Relaxed structures from a DFT study of these cases:
- the reaction La* + PMe3(g) → La(PMe3)* at a top La atom (originally bonded to 8 Cl) on LaCl3(10-10)
- the reaction La(PMe3)* + 3 Cl* → La vacancy + LaCl3(PMe3)(g) at a top La atom (originally bonded to 8 Cl) on LaCl3(10-10)
- the reaction La* + 3 Cl* → La vacancy + LaCl3(g) at a top La atom (originally bonded to 8 Cl) on LaCl3(10-10)
- the reaction La* + 3 Cl* + PMe3(g) → La vacancy + LaCl3(PMe3)(g) at a top La atom (originally bonded to 8 Cl) on LaCl3(10-10)
- the etch reaction LaCl3(s) + PMe3(g) → LaCl3(PMe3)(g) of bulk LaCl3 (P63/m)
- a top La atom (originally bonded to 8 Cl) carrying 1 PMe3 on LaCl3(10-10)

They can include metastable forms and reference structures, such as a clean host or a free molecule. Learned potentials proposed many of the starting structures, and made any amorphous part.

A slab (C3Cl72H9La24P), relaxed in r2SCAN+rVV10 with the first 24 atoms held:
109
Lattice="14.9225 0 0 7.4612 13.1115 0 0 0 32.5" pbc="T T F"
Cl 4.605 1.092 6.001
Cl 12.065 1.092 6
Cl 4.604 5.463 6
Cl 12.065 5.463 6
Cl 12.065 9.834 6
Cl 19.526 9.833 6.001
Cl 1.692 1.092 7.381
Cl 9.152 1.092 7.381
Cl 9.153 5.463 7.381
Cl 16.614 5.463 7.381
Cl 9.153 9.833 7.381
Cl 16.614 9.833 7.381
La 3.735 3.277 7.649
La 11.196 3.277 7.649
La 11.196 7.648 7.649
La 18.657 7.647 7.649
La 11.196 12.018 7.649
La 18.657 12.018 7.649
Cl 6.613 3.278 7.957
Cl 14.074 3.277 7.956
Cl 6.613 7.648 7.957
Cl 14.074 7.648 7.956
Cl 14.074 12.018 7.957
Cl 21.535 12.018 7.956
Cl 4.499 1.092 9.485
Cl 11.957 1.092 9.48
Cl 4.497 5.458 9.485
Cl 11.958 5.464 9.485
Cl 11.959 9.838 9.485
Cl 19.419 9.832 9.485
La 7.432 1.092 9.778
La 14.887 1.092 9.767
La 7.43 5.455 9.771
La 14.887 5.463 9.765
La 7.425 9.833 9.765
La 14.891 9.84 9.77
Cl 1.931 3.275 9.97
Cl 9.4 3.275 9.972
Cl 9.395 7.647 9.97
Cl 16.856 7.649 9.97
Cl 9.392 12.02 9.97
Cl 16.862 12.021 9.972
Cl 6.299 3.27 11.395
Cl 13.735 3.27 11.379
Cl 6.285 7.636 11.374
Cl 13.746 7.66 11.374
Cl 13.76 12.027 11.396
Cl 21.195 12.026 11.38
Cl 1.155 1.092 12.476
Cl 8.645 1.093 12.49
Cl 8.637 5.455 12.474
Cl 16.086 5.457 12.459
Cl 8.624 9.84 12.459
Cl 16.098 9.841 12.475
Cl 12.972 5.484 13.842
Cl 20.433 9.81 13.843
Cl 5.536 1.093 13.911
Cl 12.974 1.093 13.941
Cl 5.522 5.442 13.883
Cl 12.983 9.854 13.883
La 7.513 3.267 14.114
La 14.927 3.283 14.074
La 7.479 7.646 14.066
La 14.94 7.652 14.067
La 7.466 12.016 14.072
La 14.974 12.028 14.113
Cl 17.875 7.622 14.345
Cl 10.414 7.674 14.343
Cl 2.943 3.262 14.373
Cl 10.417 3.271 14.423
Cl 10.404 12.034 14.373
Cl 17.878 12.024 14.423
Cl 0.813 1.093 15.925
Cl 8.288 5.488 15.899
Cl 15.762 5.468 15.883
Cl 8.3 9.827 15.883
Cl 15.749 9.809 15.899
Cl 8.325 1.092 15.957
La 3.704 1.093 16.206
La 3.715 5.454 16.189
La 11.167 5.495 16.163
La 11.174 9.842 16.189
La 18.629 9.8 16.165
La 11.245 1.092 16.372
Cl 13.222 3.37 16.44
Cl 20.684 11.927 16.44
Cl 5.749 3.278 16.497
Cl 5.754 7.642 16.462
Cl 13.216 7.653 16.46
Cl 13.21 12.018 16.496
Cl 17.767 7.616 17.85
Cl 10.306 7.681 17.849
Cl 2.82 3.268 17.865
Cl 10.306 3.412 17.902
Cl 17.767 11.884 17.902
Cl 10.28 12.027 17.865
H 14.548 2.535 19.008
H 22.002 12.752 19.009
P 12.607 1.092 19.187
H 13.115 3.435 19.516
H 20.564 11.859 19.518
C 13.666 2.505 19.649
C 21.121 12.787 19.65
H 10.722 0.215 20.422
H 10.733 1.986 20.428
C 11.355 1.096 20.517
H 13.981 2.415 20.691
H 21.435 12.876 20.692
H 11.84 1.09 21.496

A slab (C3Cl72H9La24P), relaxed in r2SCAN+rVV10 with the first 24 atoms held:
109
Lattice="14.9225 0 0 7.4612 13.1115 0 0 0 32.5" pbc="T T F"
Cl 4.605 1.092 6.001
Cl 12.065 1.092 6
Cl 4.604 5.463 6
Cl 12.065 5.463 6
Cl 12.065 9.834 6
Cl 19.526 9.833 6.001
Cl 1.692 1.092 7.381
Cl 9.152 1.092 7.381
Cl 9.153 5.463 7.381
Cl 16.614 5.463 7.381
Cl 9.153 9.833 7.381
Cl 16.614 9.833 7.381
La 3.735 3.277 7.649
La 11.196 3.277 7.649
La 11.196 7.648 7.649
La 18.657 7.647 7.649
La 11.196 12.018 7.649
La 18.657 12.018 7.649
Cl 6.613 3.278 7.957
Cl 14.074 3.277 7.956
Cl 6.613 7.648 7.957
Cl 14.074 7.648 7.956
Cl 14.074 12.018 7.957
Cl 21.535 12.018 7.956
Cl 4.499 1.092 9.486
Cl 11.958 1.092 9.48
Cl 4.498 5.458 9.485
Cl 11.959 5.464 9.485
Cl 11.959 9.838 9.485
Cl 19.42 9.832 9.485
La 7.432 1.092 9.777
La 14.887 1.093 9.767
La 7.43 5.456 9.771
La 14.886 5.462 9.765
La 7.425 9.833 9.764
La 14.891 9.839 9.77
Cl 1.931 3.276 9.97
Cl 9.401 3.276 9.97
Cl 9.395 7.648 9.969
Cl 16.856 7.648 9.969
Cl 9.392 12.02 9.97
Cl 16.862 12.02 9.97
Cl 6.302 3.27 11.396
Cl 13.734 3.268 11.383
Cl 6.285 7.637 11.376
Cl 13.745 7.658 11.376
Cl 13.763 12.025 11.396
Cl 21.195 12.027 11.384
Cl 1.154 1.093 12.473
Cl 8.652 1.092 12.486
Cl 8.642 5.457 12.474
Cl 16.087 5.455 12.46
Cl 8.626 9.84 12.459
Cl 16.102 9.839 12.474
Cl 5.543 1.092 13.902
Cl 5.528 5.444 13.882
Cl 12.974 5.477 13.85
Cl 20.435 9.816 13.85
Cl 12.988 9.853 13.881
Cl 12.977 1.093 13.959
La 7.523 3.267 14.11
La 14.929 3.282 14.078
La 7.482 7.646 14.067
La 14.942 7.65 14.066
La 7.47 12.014 14.072
La 14.983 12.028 14.111
Cl 17.878 7.624 14.346
Cl 10.417 7.672 14.345
Cl 2.95 3.267 14.364
Cl 10.427 3.268 14.424
Cl 10.411 12.03 14.364
Cl 17.889 12.026 14.423
Cl 0.831 1.091 15.898
Cl 8.328 1.093 15.947
Cl 8.289 5.49 15.897
Cl 15.767 5.467 15.884
Cl 8.305 9.828 15.883
Cl 15.749 9.804 15.894
La 3.72 1.093 16.193
La 3.72 5.453 16.186
La 11.167 5.49 16.168
La 11.179 9.843 16.186
La 18.626 9.804 16.168
La 11.251 1.087 16.399
Cl 5.757 3.278 16.491
Cl 13.226 3.368 16.474
Cl 5.755 7.645 16.462
Cl 13.217 7.651 16.46
Cl 20.692 11.927 16.466
Cl 13.216 12.018 16.492
Cl 10.309 7.681 17.849
Cl 2.827 3.263 17.856
Cl 10.277 3.398 17.884
Cl 17.769 7.618 17.85
Cl 17.708 11.899 17.877
Cl 10.282 12.037 17.856
H 15.083 1.216 18.665
H 14.363 2.784 19.023
P 12.738 0.98 19.199
C 14.393 1.739 19.328
H 21.173 11.873 19.266
C 20.519 12.445 19.924
H 19.581 11.903 20.04
H 11.716 2.86 20.333
H 14.761 1.667 20.354
C 11.819 1.798 20.549
H 10.819 1.371 20.625
H 21 12.556 20.898
H 12.341 1.665 21.499

A molecule (C3Cl3H9LaP), relaxed in r2SCAN+rVV10:
17
C3Cl3H9LaP
La -1.172 -2.237 1.522
Cl -3.319 -1.597 0.168
Cl -0.498 -0.74 3.561
Cl 0.702 -3.603 0.308
P 0.013 0.024 -0.019
C 1.768 0.345 0.344
C -0.032 -0.18 -1.827
C -0.794 1.631 0.262
H 2.146 1.184 -0.243
H 2.349 -0.549 0.115
H 1.878 0.565 1.406
H 0.416 0.679 -2.333
H -1.068 -0.291 -2.149
H 0.512 -1.085 -2.099
H -1.846 1.556 -0.018
H -0.737 1.878 1.322
H -0.318 2.42 -0.322
